Relaxed structures: Fm-3m Rb2O(110) on I-42d CuInS2(110)

4 cells of Rb2O(110) on 3 of CuInS2(110), with [001] along [1-11]; the film is strained by +1.4% and +0.4% in the plane and −0.6% along its normal. The learned potential PET-MAD placed the film on the substrate, for up to three pairs of terminations. DFT then relaxed up to 6 Å on each side of the interface, with the rest of the substrate held and the rest of the film rigid, and the same atoms of each slab alone.

The interface (36 Cu, 36 In, 32 O, 64 Rb and 72 S atoms), relaxed in r2SCAN+rVV10:
240
Lattice="6.7768 0 0 -0.1764 19.1043 0 0 0 56" pbc="T T F"
S 1.046 3.769 7.429
S 5.505 10.137 7.429
S 3.187 16.505 7.429
S 5.702 0.843 7.553
S 3.384 7.211 7.553
S 1.066 13.579 7.553
Cu 5.923 2.984 8.229
In 1.35 5.997 8.161
Cu 3.605 9.352 8.229
In 5.809 12.365 8.161
Cu 1.288 15.72 8.229
In 3.491 18.733 8.161
Cu 2.058 3.312 9.411
Cu 6.517 9.68 9.411
Cu 4.199 16.048 9.411
S 4.342 3.916 9.498
S 2.024 10.284 9.498
S 6.483 16.652 9.498
In 0.067 0.03 9.578
In 4.526 6.399 9.578
In 2.209 12.767 9.578
S 2.329 0.976 9.718
S 0.012 7.344 9.718
S 4.471 13.712 9.718
S 1.138 4.064 11.403
S 5.597 10.432 11.403
S 3.279 16.8 11.403
Cu 3.407 -0.001 11.512
In 5.593 3.179 11.512
Cu 1.089 6.367 11.512
In 3.276 9.547 11.512
Cu 5.548 12.735 11.512
In 0.958 15.915 11.512
S 5.591 0.704 11.637
S 3.273 7.072 11.637
S 0.955 13.44 11.637
S 2.187 0.704 13.349
S 6.646 7.072 13.349
S 4.328 13.44 13.349
Cu 0 0 13.462
In 2.229 3.184 13.462
Cu 4.459 6.368 13.462
In -0.088 9.552 13.462
Cu 2.141 12.736 13.462
In 4.371 15.92 13.462
S 4.546 4.072 13.575
S 2.228 10.441 13.575
S -0.09 16.809 13.575
S 5.705 0.888 15.293
S 3.387 7.256 15.293
S 1.069 13.625 15.293
In 3.388 0 15.405
Cu 5.618 3.184 15.405
In 1.071 6.368 15.405
Cu 3.3 9.552 15.405
In 5.53 12.736 15.405
Cu 0.983 15.92 15.405
S 1.028 3.888 15.518
S 5.487 10.256 15.518
S 3.169 16.624 15.518
S 4.416 3.888 17.236
S 2.099 10.256 17.236
S 6.558 16.624 17.236
In 0 0 17.349
Cu 2.229 3.184 17.349
In 4.459 6.368 17.349
Cu -0.088 9.552 17.349
In 2.141 12.736 17.349
Cu 4.371 15.92 17.349
S 2.316 0.888 17.462
S -0.001 7.256 17.462
S 4.458 13.625 17.462
S 1.157 4.072 19.18
S 5.617 10.441 19.18
S 3.299 16.809 19.18
Cu 3.388 0 19.293
In 5.618 3.184 19.293
Cu 1.071 6.368 19.293
In 3.3 9.552 19.293
Cu 5.53 12.736 19.293
In 0.983 15.92 19.293
S 5.575 0.704 19.405
S 3.257 7.072 19.405
S 0.94 13.44 19.405
S 2.187 0.704 21.123
S 6.646 7.072 21.123
S 4.328 13.44 21.123
Cu 0 0 21.236
In 2.229 3.184 21.236
Cu 4.459 6.368 21.236
In -0.088 9.552 21.236
Cu 2.141 12.736 21.236
In 4.371 15.92 21.236
S 4.546 4.072 21.349
S 2.228 10.441 21.349
S -0.09 16.809 21.349
S 5.705 0.888 23.067
S 3.387 7.256 23.067
S 1.069 13.625 23.067
In 3.388 0 23.18
Cu 5.618 3.184 23.18
In 1.071 6.368 23.18
Cu 3.3 9.552 23.18
In 5.53 12.736 23.18
Cu 0.983 15.92 23.18
S 1.028 3.888 23.292
S 5.487 10.256 23.292
S 3.169 16.624 23.292
S 4.426 3.806 25.039
S 2.087 10.26 24.966
S 6.539 16.625 25
In 0.004 0.001 25.114
In 4.438 6.255 25.065
In 2.138 12.757 25.115
S 2.308 0.903 25.235
Cu 2.185 3.215 25.213
S -0.046 7.233 25.249
Cu 6.686 9.54 25.164
S 4.434 13.679 25.204
Cu 4.337 15.979 25.177
S 5.567 10.704 26.836
In 3.444 9.502 26.911
S 3.277 16.823 27.02
Cu 3.258 0.015 27.141
In 5.674 3.171 27.129
S 1.211 4.06 27.131
S 3.183 7.032 27.097
In 0.946 16.012 27.093
S 5.521 0.685 27.155
Cu 0.891 6.353 27.225
Cu 5.399 13.021 27.165
S 0.91 13.499 27.152
In 0.295 9.182 27.989
Cu 4.812 6.038 28.296
Cu 2.621 12.554 28.301
Cu 0.236 18.935 28.372
S 2.236 10.403 28.899
S 2.302 0.72 29.075
S 6.534 7.147 29.114
S 4.416 13.525 29.118
S 4.614 3.979 29.196
S 6.609 16.812 29.155
In 4.153 16.033 29.252
In 2.165 3.146 29.37
Rb 2.643 6.502 30.553
Rb 0.667 13.638 30.586
Rb 5.041 0.172 30.984
O 3.503 16.681 31.028
O 1.757 3.786 31.203
Rb 1.337 18.274 31.655
Rb 6.431 5.327 31.839
Rb 0.101 9.811 31.898
Rb 3.413 9.957 31.971
Rb 3.798 14.078 32.177
O 1.785 12.123 32.374
O 1.711 7.849 32.456
Rb 3.444 3.253 33.379
O 5.95 18.922 33.583
Rb 3.987 17.025 33.858
Rb 0.176 2.432 34.121
O 5.296 4.814 34.322
Rb 3.502 7.295 34.319
O 5.115 9.753 34.337
Rb -0.028 12.174 34.33
Rb 0.415 16.489 34.268
Rb 0.048 7.375 34.437
Rb 3.396 12.006 34.545
O 5.115 14.639 34.493
Rb 0.128 0.112 36.665
Rb 3.516 0.112 36.665
O 1.8 2.5 36.665
Rb 0.084 4.888 36.665
Rb 3.472 4.888 36.665
O 1.756 7.276 36.665
Rb 0.04 9.664 36.665
Rb 3.428 9.664 36.665
O 1.712 12.052 36.665
Rb -0.005 14.44 36.665
Rb 3.384 14.44 36.665
O 1.668 16.828 36.665
O 5.21 0.112 39.021
Rb 0.106 2.5 39.021
Rb 3.494 2.5 39.021
O 5.166 4.888 39.021
Rb 0.062 7.276 39.021
Rb 3.45 7.276 39.021
O 5.122 9.664 39.021
Rb 0.017 12.052 39.021
Rb 3.406 12.052 39.021
O 5.078 14.44 39.021
Rb -0.027 16.828 39.021
Rb 3.362 16.828 39.021
Rb 0.128 0.112 41.377
Rb 3.516 0.112 41.377
O 1.8 2.5 41.377
Rb 0.084 4.888 41.377
Rb 3.472 4.888 41.377
O 1.756 7.276 41.377
Rb 0.04 9.664 41.377
Rb 3.428 9.664 41.377
O 1.712 12.052 41.377
Rb -0.005 14.44 41.377
Rb 3.384 14.44 41.377
O 1.668 16.828 41.377
O 5.21 0.112 43.733
Rb 0.106 2.5 43.733
Rb 3.494 2.5 43.733
O 5.166 4.888 43.733
Rb 0.062 7.276 43.733
Rb 3.45 7.276 43.733
O 5.122 9.664 43.733
Rb 0.017 12.052 43.733
Rb 3.406 12.052 43.733
O 5.078 14.44 43.733
Rb -0.027 16.828 43.733
Rb 3.362 16.828 43.733
Rb 0.141 0.11 46.09
Rb 3.49 0.113 46.091
Rb 0.097 4.886 46.09
Rb 3.445 4.889 46.091
Rb 0.053 9.662 46.09
Rb 3.401 9.666 46.091
Rb 0.009 14.438 46.09
Rb 3.357 14.442 46.091
O 1.792 2.498 46.276
O 1.748 7.275 46.276
O 1.703 12.051 46.276
O 1.659 16.827 46.276
O 5.206 0.114 48.204
O 5.162 4.89 48.204
O 5.118 9.666 48.204
O 5.074 14.443 48.204
Rb 0.028 2.492 48.57
Rb 3.579 2.503 48.575
Rb -0.016 7.268 48.57
Rb 3.535 7.28 48.575
Rb -0.06 12.044 48.57
Rb 3.491 12.056 48.575
Rb -0.104 16.82 48.57
Rb 3.447 16.832 48.575

The strained slab of Fm-3m Rb2O(110) alone (32 O and 64 Rb atoms), relaxed in r2SCAN+rVV10:
96
Lattice="6.7768 0 0 -0.1764 19.1043 0 0 0 30.24" pbc="T T F"
Rb 0.211 0.146 6.804
Rb 3.436 0.134 6.812
Rb 0.159 4.932 6.812
Rb 3.385 4.901 6.802
Rb 0.12 9.692 6.803
Rb 3.345 9.695 6.812
Rb 0.067 14.484 6.818
Rb 3.291 14.454 6.799
O 1.8 2.529 7.135
O 1.746 7.307 7.135
O 1.714 12.081 7.135
O 1.662 16.858 7.136
O 5.206 0.141 9.08
O 5.159 4.917 9.079
O 5.118 9.693 9.08
O 5.073 14.47 9.08
Rb 0.075 2.53 9.247
Rb 3.468 7.3 9.246
Rb -0.008 12.08 9.247
Rb 3.384 16.849 9.248
Rb 3.512 2.529 9.253
Rb 0.031 7.31 9.254
Rb 3.429 12.082 9.254
Rb -0.053 16.866 9.254
Rb 0.119 0.142 11.592
Rb 3.508 0.142 11.592
O 1.792 2.53 11.592
Rb 0.075 4.918 11.592
Rb 3.464 4.918 11.592
O 1.748 7.306 11.592
Rb 0.031 9.694 11.592
Rb 3.42 9.694 11.592
O 1.703 12.082 11.592
Rb -0.013 14.47 11.592
Rb 3.376 14.47 11.592
O 1.659 16.858 11.592
O 5.202 0.142 13.948
Rb 0.097 2.53 13.948
Rb 3.486 2.53 13.948
O 5.158 4.918 13.948
Rb 0.053 7.306 13.948
Rb 3.442 7.306 13.948
O 5.114 9.694 13.948
Rb 0.009 12.082 13.948
Rb 3.398 12.082 13.948
O 5.07 14.47 13.948
Rb -0.035 16.858 13.948
Rb 3.353 16.858 13.948
Rb 0.119 0.142 16.304
Rb 3.508 0.142 16.304
O 1.792 2.53 16.304
Rb 0.075 4.918 16.304
Rb 3.464 4.918 16.304
O 1.748 7.306 16.304
Rb 0.031 9.694 16.304
Rb 3.42 9.694 16.304
O 1.703 12.082 16.304
Rb -0.013 14.47 16.304
Rb 3.376 14.47 16.304
O 1.659 16.858 16.304
O 5.202 0.142 18.66
Rb 0.097 2.53 18.66
Rb 3.486 2.53 18.66
O 5.158 4.918 18.66
Rb 0.053 7.306 18.66
Rb 3.442 7.306 18.66
O 5.114 9.694 18.66
Rb 0.009 12.082 18.66
Rb 3.398 12.082 18.66
O 5.07 14.47 18.66
Rb -0.035 16.858 18.66
Rb 3.353 16.858 18.66
Rb 0.133 0.139 21.017
Rb 3.481 0.143 21.018
Rb 0.089 4.915 21.017
Rb 3.437 4.919 21.018
Rb 0.045 9.691 21.017
Rb 3.393 9.695 21.018
Rb 0.001 14.467 21.017
Rb 3.349 14.471 21.018
O 1.784 2.528 21.203
O 1.739 7.304 21.203
O 1.695 12.08 21.203
O 1.651 16.856 21.203
O 5.198 0.144 23.131
O 5.154 4.92 23.131
O 5.11 9.696 23.131
O 5.066 14.472 23.131
Rb 0.02 2.521 23.497
Rb 3.571 2.533 23.502
Rb -0.024 7.297 23.497
Rb 3.527 7.309 23.502
Rb -0.068 12.074 23.497
Rb 3.483 12.085 23.502
Rb -0.113 16.85 23.497
Rb 3.439 16.861 23.502
